Relaxed structures: Pm-3m ScRh3(111) on P63/mmc Zr(0001)

1 cell of ScRh3(111) on 3 of Zr(0001), with [1-10] along [1-100]; the film is strained by +1.9% and +1.9% in the plane and −1.0% along its normal. The learned potential PET-MAD placed the film on the substrate, for up to three pairs of terminations. DFT then relaxed up to 6 Å on each side of the interface, with the rest of the substrate held and the rest of the film rigid, and the same atoms of each slab alone.

The interface (18 Rh, 6 Sc and 15 Zr atoms), relaxed in r2SCAN+rVV10:
39
Lattice="0 5.6055 0 -4.8545 -2.8027 0 0 0 38.4" pbc="T T F"
Zr -3.248 -1.869 7.421
Zr -1.63 0.934 7.421
Zr -0.012 3.737 7.421
Zr -4.854 -0.936 9.848
Zr -3.236 1.866 9.848
Zr -1.617 4.669 9.848
Zr -3.236 -1.868 12.456
Zr -1.618 0.934 12.456
Zr 0 3.737 12.456
Zr -0.023 1.873 15.048
Zr -1.594 -0.909 15.051
Zr -3.215 1.844 15.053
Zr -3.238 -1.862 17.437
Zr -4.854 0.942 17.623
Zr -1.615 0.946 17.733
Rh -3.266 0.943 19.778
Rh -0.775 2.388 19.785
Rh -0.764 5.119 19.776
Sc -3.216 -1.853 20.271
Sc -1.605 0.94 22.066
Rh -4.046 -0.431 22.197
Rh -4.046 2.319 22.193
Rh -1.571 3.743 22.198
Rh -2.4 -0.437 24.366
Sc -4.84 0.943 24.405
Rh -0.012 0.946 24.366
Rh -2.399 2.322 24.365
Rh -3.225 0.939 26.594
Rh -0.798 2.34 26.594
Sc -3.225 3.742 26.594
Rh -0.798 5.143 26.594
Rh -4.044 -0.445 28.815
Sc -1.61 0.942 28.78
Rh -4.045 2.323 28.815
Rh -1.584 3.741 28.816
Rh -4.848 -1.865 30.939
Rh -2.411 -0.462 30.938
Rh -2.412 2.34 30.94
Sc -4.838 0.939 31.015

The strained slab of Pm-3m ScRh3(111) alone (18 Rh and 6 Sc atoms), relaxed in r2SCAN+rVV10:
24
Lattice="0 5.6055 0 -4.8545 -2.8027 0 0 0 25.6" pbc="T T F"
Rh -0.799 -0.439 7.338
Rh -3.206 0.947 7.338
Rh -0.797 2.336 7.337
Sc -3.212 3.749 7.291
Rh -4.014 -0.466 9.472
Sc -1.597 0.957 9.492
Rh -4.013 2.376 9.472
Rh -1.617 3.757 9.473
Rh -4.838 -1.846 11.678
Rh -2.403 -0.441 11.677
Sc -4.834 0.954 11.704
Rh -2.403 2.354 11.679
Sc -3.219 -1.852 13.912
Rh -0.791 -0.451 13.912
Rh -3.219 0.951 13.912
Rh -0.791 2.352 13.912
Rh -4.038 -0.433 16.132
Sc -1.604 0.953 16.098
Rh -4.039 2.334 16.132
Rh -1.578 3.753 16.134
Rh -4.841 -1.853 18.256
Rh -2.405 -0.45 18.255
Sc -4.832 0.951 18.332
Rh -2.405 2.352 18.257
